Relaxed surfaces of Ti2GaC (P63/mmc)

Miller indices refer to the conventional cell with roughly a = 3.1 Å, c = 13.3 Å. A slab's termination, or an adsorbate's site, needn't be the most stable one. Unless it was free, the lattice is the bulk crystal's, which may come from another functional.

A (10-10) slab with H added as an adsorbate (C16Ga16HTi32), relaxed in r2SCAN with the first 32 atoms held:
65
Lattice="6.1361 0 0 0 13.3574 0 0 0 26.2137" pbc="T T F"
Ga 1.534 3.339 6.457
Ga 4.602 3.339 6.457
Ti 0 1.139 7.111
Ti 3.068 1.139 7.111
Ti 0 5.54 7.111
Ti 3.068 5.54 7.111
C 1.534 6.727 7.816
C 4.602 6.727 7.816
C 1.534 13.309 7.816
C 4.602 13.309 7.816
Ga 0 3.339 8.82
Ga 3.068 3.339 8.82
Ti 0 7.812 8.785
Ti 3.068 7.812 8.785
Ti 0 12.224 8.785
Ti 3.068 12.224 8.785
Ti 1.534 1.162 9.648
Ti 4.602 1.162 9.648
Ti 1.534 5.517 9.648
Ti 4.602 5.517 9.648
Ga 1.534 10.018 9.67
Ga 4.602 10.018 9.67
C 0 0.007 10.531
C 3.068 0.007 10.531
C 0 6.672 10.531
C 3.068 6.672 10.531
Ti 1.534 7.81 11.406
Ti 4.602 7.81 11.406
Ti 1.534 12.226 11.406
Ti 4.602 12.226 11.406
Ga 1.534 3.339 11.492
Ga 4.602 3.339 11.492
Ga 0 10.019 12.224
Ga 3.068 10.017 12.246
Ti 0 1.13 12.308
Ti 3.068 1.128 12.309
Ti 0 5.548 12.307
Ti 3.068 5.55 12.309
C 1.536 6.683 13.184
C 4.6 6.683 13.184
C 1.535 13.353 13.184
C 4.601 13.353 13.184
Ga 0 3.342 14.042
Ga 3.068 3.339 14.036
Ti 0 7.832 14.057
Ti 3.068 7.841 14.087
Ti 0 12.204 14.068
Ti 3.068 12.194 14.077
Ti 1.534 1.142 14.931
Ti 4.602 1.142 14.931
Ti 1.543 5.54 14.933
Ti 4.593 5.54 14.933
Ga 1.501 10.013 14.876
Ga 4.635 10.013 14.876
C 0 0.06 15.895
C 3.068 0.079 15.912
C 0 6.621 15.864
C 3.068 6.601 15.918
Ti 1.521 7.809 16.595
Ti 4.615 7.809 16.595
Ti 1.542 12.226 16.587
Ti 4.594 12.226 16.587
Ga 3.068 10.018 17.242
Ga 0 10.164 17.262
H 0 8.443 17.777

A (10-10) slab with H added as an adsorbate (C16Ga16HTi32), relaxed in r2SCAN with the first 32 atoms held:
65
Lattice="6.1361 0 0 0 13.3574 0 0 0 26.2137" pbc="T T F"
Ga 1.534 3.339 6.457
Ga 4.602 3.339 6.457
Ti 0 1.139 7.111
Ti 3.068 1.139 7.111
Ti 0 5.54 7.111
Ti 3.068 5.54 7.111
C 1.534 6.727 7.816
C 4.602 6.727 7.816
C 1.534 13.309 7.816
C 4.602 13.309 7.816
Ga 0 3.339 8.82
Ga 3.068 3.339 8.82
Ti 0 7.812 8.785
Ti 3.068 7.812 8.785
Ti 0 12.224 8.785
Ti 3.068 12.224 8.785
Ti 1.534 1.162 9.648
Ti 4.602 1.162 9.648
Ti 1.534 5.517 9.648
Ti 4.602 5.517 9.648
Ga 1.534 10.018 9.67
Ga 4.602 10.018 9.67
C 0 0.007 10.531
C 3.068 0.007 10.531
C 0 6.672 10.531
C 3.068 6.672 10.531
Ti 1.534 7.81 11.406
Ti 4.602 7.81 11.406
Ti 1.534 12.226 11.406
Ti 4.602 12.226 11.406
Ga 1.534 3.339 11.492
Ga 4.602 3.339 11.492
Ga 3.068 10.016 12.228
Ti 0 1.129 12.309
Ti 3.068 1.129 12.308
Ti 0 5.547 12.305
Ti 3.068 5.545 12.305
Ga 0 10.023 12.254
C 1.533 6.677 13.182
C 4.603 6.677 13.182
C 1.531 13.354 13.185
C 4.605 13.354 13.185
Ga 0 3.339 14.035
Ga 3.068 3.344 14.043
Ti 0 7.834 14.066
Ti 3.068 7.83 14.055
Ti 0 12.199 14.1
Ti 3.068 12.195 14.064
Ti 1.556 1.155 14.926
Ti 4.58 1.155 14.926
Ti 1.531 5.539 14.928
Ti 4.605 5.539 14.928
Ga 1.556 10.003 14.859
Ga 4.581 10.003 14.859
C 0 0.139 15.933
C 3.068 0.058 15.876
C 0 6.62 15.904
C 3.068 6.631 15.886
Ti 1.535 7.819 16.594
Ti 4.601 7.819 16.594
Ti 1.575 12.185 16.57
Ti 4.561 12.185 16.57
H 0 13.347 17.095
Ga 0 10.032 17.213
Ga 3.068 10.009 17.284
